Relaxed structures: Pnnm OsP2(101) on Fd-3m Si(100)

2 cells of OsP2(101) on 5 of Si(100), with [1-1-1] along [01-3]; the film is strained by +3.4% and +3.0% in the plane and +0.0% along its normal. The learned potential PET-MAD placed the film on the substrate, for up to three pairs of terminations. DFT then relaxed up to 6 Å on each side of the interface, with the rest of the substrate held and the rest of the film rigid, and the same atoms of each slab alone.

The interface (10 H, 36 Os, 72 P and 85 Si atoms), relaxed in r2SCAN+rVV10:
203
Lattice="3.8403 7.6806 0 -7.6806 3.8403 0 0 0 60.48" pbc="T T F"
H -1.918 1.659 7.51
H -5.758 5.5 7.51
H -1.918 5.5 7.51
H 1.923 5.5 7.51
H -1.918 9.34 7.51
H -5.766 3.691 8.66
H -1.926 3.691 8.66
H -5.766 7.531 8.66
H -1.926 7.531 8.66
H 1.915 7.531 8.66
Si -1.92 2.223 8.883
Si -5.761 6.063 8.883
Si -1.92 6.063 8.883
Si 1.92 6.063 8.883
Si -1.92 9.904 8.883
Si -0.001 1.895 10.175
Si -3.842 5.736 10.175
Si -0.001 5.736 10.175
Si -3.842 9.576 10.175
Si -0.001 9.576 10.175
Si -3.84 3.818 11.531
Si 0 3.818 11.531
Si -3.84 7.658 11.531
Si 0 7.658 11.531
Si -3.84 11.498 11.531
Si -5.761 3.842 12.887
Si -1.921 3.842 12.887
Si 1.92 3.842 12.887
Si -1.921 7.683 12.887
Si 1.92 7.683 12.887
Si -1.92 1.92 14.242
Si -5.76 5.76 14.242
Si -1.92 5.76 14.242
Si 1.92 5.76 14.242
Si -1.92 9.601 14.242
Si -3.84 1.92 15.599
Si 0 1.92 15.599
Si -3.84 5.76 15.599
Si 0 5.76 15.599
Si -3.84 9.601 15.599
Si 0 0 16.957
Si -3.84 3.84 16.957
Si 0 3.84 16.957
Si -3.84 7.681 16.957
Si 0 7.681 16.957
Si -5.76 3.84 18.315
Si -1.92 3.84 18.315
Si 1.92 3.84 18.315
Si -1.92 7.681 18.315
Si 1.92 7.681 18.315
Si -1.92 1.92 19.673
Si -5.76 5.76 19.673
Si -1.92 5.76 19.673
Si 1.92 5.76 19.673
Si -1.92 9.601 19.673
Si -3.84 1.92 21.03
Si 0 1.92 21.03
Si -3.84 5.76 21.03
Si 0 5.76 21.03
Si -3.84 9.601 21.03
Si 0 0 22.388
Si -3.84 3.84 22.388
Si 0 3.84 22.388
Si -3.84 7.681 22.388
Si 0 7.681 22.388
Si -5.76 3.84 23.746
Si -1.92 3.84 23.746
Si 1.92 3.84 23.746
Si -1.92 7.681 23.746
Si 1.92 7.681 23.746
Si -1.92 1.92 25.104
Si -5.76 5.76 25.104
Si -1.92 5.76 25.104
Si 1.92 5.76 25.104
Si -1.92 9.601 25.104
Si -3.849 1.942 26.427
Si 0.012 1.893 26.442
Si -3.822 5.825 26.497
Si 0.002 5.787 26.47
Si -3.865 9.536 26.487
Si 0.075 3.825 27.77
Si -3.802 3.861 27.752
Si 3.754 7.636 27.768
Si -0.046 7.744 27.815
Si -3.818 7.69 28.013
Si -5.785 3.827 28.958
Si -1.851 3.775 29.066
Si 1.854 7.778 29.178
Si -5.792 7.616 29.358
Si -1.851 7.81 29.373
Si -1.217 5.671 30.266
Si 1.153 5.857 30.308
Si -6.234 5.564 30.37
Si -1.907 1.986 30.634
Si -1.639 9.864 30.554
P -3.583 10.193 31.915
P -4.962 4.958 32.053
P -1.738 4.481 32.185
Os -3.647 2.928 32.348
P 0.645 6.837 32.269
Os 0.17 1.153 32.37
Os 2.13 4.937 32.481
Os -1.722 6.805 32.604
P 0.25 3.488 32.796
P -4.09 6.891 32.779
P 1.634 8.751 32.846
P -1.76 9.165 32.893
P -3.189 3.963 34.533
P -6.534 4.46 34.493
P 2.59 5.891 34.543
P -0.775 6.351 34.627
Os -1.241 10.212 34.947
Os 0.679 4.428 34.973
Os -3.197 6.37 34.973
Os 2.589 8.295 34.96
P -5.577 6.382 35.345
P -1.241 2.986 35.355
P 0.173 8.312 35.391
P -3.186 8.734 35.38
P -4.598 3.495 37.059
P 1.163 5.415 37.059
P -2.205 5.878 37.07
P 3.555 7.798 37.07
Os -0.766 3.965 37.476
Os -4.61 5.885 37.479
Os 1.151 7.805 37.479
Os -2.686 9.726 37.476
P 0.676 2.057 37.883
P -2.697 2.514 37.892
P -1.244 7.817 37.883
P -4.617 8.274 37.892
P -6.033 3.016 39.6
P -0.273 4.936 39.6
P -3.641 5.399 39.61
P 2.12 7.319 39.61
Os -2.202 3.487 40.016
Os -6.045 5.406 40.019
Os -0.285 7.326 40.019
Os -4.122 9.247 40.016
P -0.759 1.578 40.423
P 1.628 3.955 40.432
P -2.68 7.339 40.423
P -0.292 9.716 40.432
P -1.708 4.458 42.14
P -3.628 10.218 42.14
P -5.076 4.921 42.15
P 0.684 6.841 42.15
Os 0.2 1.087 42.56
Os -3.637 3.009 42.556
Os 2.123 4.929 42.556
Os -1.72 6.848 42.56
P -2.195 1.1 42.963
P 0.193 3.477 42.972
P -4.115 6.86 42.963
P -1.727 9.237 42.972
P -3.143 3.979 44.68
P -6.512 4.442 44.691
P 2.617 5.899 44.68
P -0.751 6.362 44.691
Os 0.688 4.45 45.096
Os -3.156 6.369 45.1
Os 2.605 8.29 45.1
Os -1.232 10.211 45.096
P -1.243 2.998 45.512
P -5.55 6.382 45.503
P 0.21 8.302 45.503
P -3.163 8.759 45.512
P -4.579 3.501 47.22
P 1.182 5.421 47.22
P -2.187 5.884 47.231
P 3.574 7.804 47.231
Os -0.748 3.972 47.636
Os -4.591 5.891 47.64
Os 1.169 7.811 47.64
Os -2.668 9.732 47.636
P 0.695 2.063 48.043
P -1.225 7.824 48.043
P -2.678 2.52 48.052
P -4.598 8.28 48.052
P -0.292 4.938 49.749
P -2.212 10.699 49.749
P -3.642 5.387 49.751
P 2.119 7.307 49.751
Os -2.204 3.498 50.148
Os -6.036 5.394 50.148
Os -0.276 7.314 50.148
Os -4.124 9.258 50.148
P -0.773 1.568 50.543
P 1.627 3.953 50.545
P -2.693 7.328 50.543
P -0.293 9.713 50.545
P -1.814 4.42 52.46
P -5.169 4.888 52.461
P 0.591 6.808 52.461
P -3.734 10.181 52.46
Os 0.077 1.147 52.574
Os -3.703 2.878 52.575
Os 2.057 4.799 52.575
Os -1.843 6.907 52.574
P -2.247 1.126 52.942
P 0.184 3.421 52.945
P -4.167 6.886 52.942
P -1.737 9.181 52.945

The strained slab of Pnnm OsP2(101) alone (36 Os and 72 P atoms), relaxed in r2SCAN+rVV10:
108
Lattice="3.8403 7.6806 0 -7.6806 3.8403 0 0 0 34.56" pbc="T T F"
P -1.712 4.551 6.902
P -5.039 4.928 6.903
P 0.722 6.848 6.9
P -3.632 10.312 6.901
Os 0.311 1.068 7.257
Os -3.589 3.168 7.257
Os 2.172 5.089 7.256
Os -1.609 6.828 7.257
P -2.115 1.192 7.404
P 0.306 3.534 7.404
P -4.034 6.953 7.404
P -1.615 9.294 7.404
P -3.201 4.033 9.313
P -6.542 4.448 9.314
P 2.559 5.953 9.313
P -0.781 6.368 9.314
Os 0.629 4.456 9.683
Os -3.223 6.407 9.685
Os 2.537 8.328 9.685
Os -1.292 10.216 9.683
P -1.271 3.027 10.079
P -5.599 6.411 10.076
P 0.162 8.331 10.076
P -3.192 8.787 10.079
P -4.626 3.529 11.781
P 1.134 5.449 11.781
P -2.234 5.912 11.792
P 3.527 7.832 11.792
Os -0.795 4 12.198
Os -4.638 5.919 12.201
Os 1.122 7.839 12.201
Os -2.715 9.76 12.198
P 0.648 2.091 12.605
P -2.725 2.548 12.614
P -1.273 7.852 12.605
P -4.645 8.308 12.614
P -6.061 3.05 14.322
P -0.301 4.971 14.322
P -3.669 5.433 14.332
P 2.091 7.354 14.332
Os -2.23 3.521 14.738
Os -6.074 5.441 14.741
Os -0.313 7.361 14.741
Os -4.15 9.282 14.738
P -0.788 1.613 15.145
P -2.708 7.373 15.145
P 1.6 3.99 15.154
P -0.32 9.75 15.154
P -1.737 4.492 16.862
P -5.105 4.955 16.872
P 0.656 6.875 16.872
P -3.657 10.252 16.862
Os 0.172 1.122 17.281
Os -3.666 3.043 17.278
Os 2.095 4.963 17.278
Os -1.749 6.882 17.281
P -2.223 1.134 17.685
P 0.164 3.511 17.694
P -4.143 6.895 17.685
P -1.756 9.271 17.694
P -3.172 4.014 19.402
P -6.54 4.476 19.413
P 2.588 5.934 19.402
P -0.78 6.396 19.413
Os -1.264 0.643 19.822
Os -5.101 2.564 19.818
Os 0.659 4.484 19.818
Os -3.184 6.404 19.822
P -1.271 3.033 20.234
P -5.579 6.416 20.225
P 0.182 8.336 20.225
P -3.191 8.793 20.234
P -4.607 3.535 21.942
P 1.153 5.455 21.942
P -0.295 0.158 21.953
P -2.215 5.918 21.953
Os -0.776 4.006 22.358
Os -4.619 5.925 22.362
Os 1.141 7.845 22.362
Os -2.696 9.766 22.358
P 0.666 2.097 22.765
P -2.707 2.554 22.774
P -1.254 7.858 22.765
P -4.627 8.315 22.774
P -6.08 3.053 24.471
P -0.32 4.973 24.471
P -3.67 5.421 24.473
P 2.09 7.341 24.473
Os -2.232 3.532 24.87
Os -6.065 5.428 24.87
Os -0.304 7.348 24.87
Os -4.152 9.292 24.87
P -0.802 1.602 25.265
P 1.599 3.987 25.267
P -2.722 7.362 25.265
P -0.322 9.747 25.267
P -1.843 4.455 27.182
P -5.198 4.922 27.183
P 0.563 6.842 27.183
P -3.763 10.215 27.182
Os 0.048 1.181 27.296
Os -3.732 2.913 27.297
Os 2.029 4.833 27.297
Os -1.872 6.941 27.296
P -2.275 1.16 27.664
P 0.155 3.455 27.667
P -4.195 6.921 27.664
P -1.765 9.216 27.667
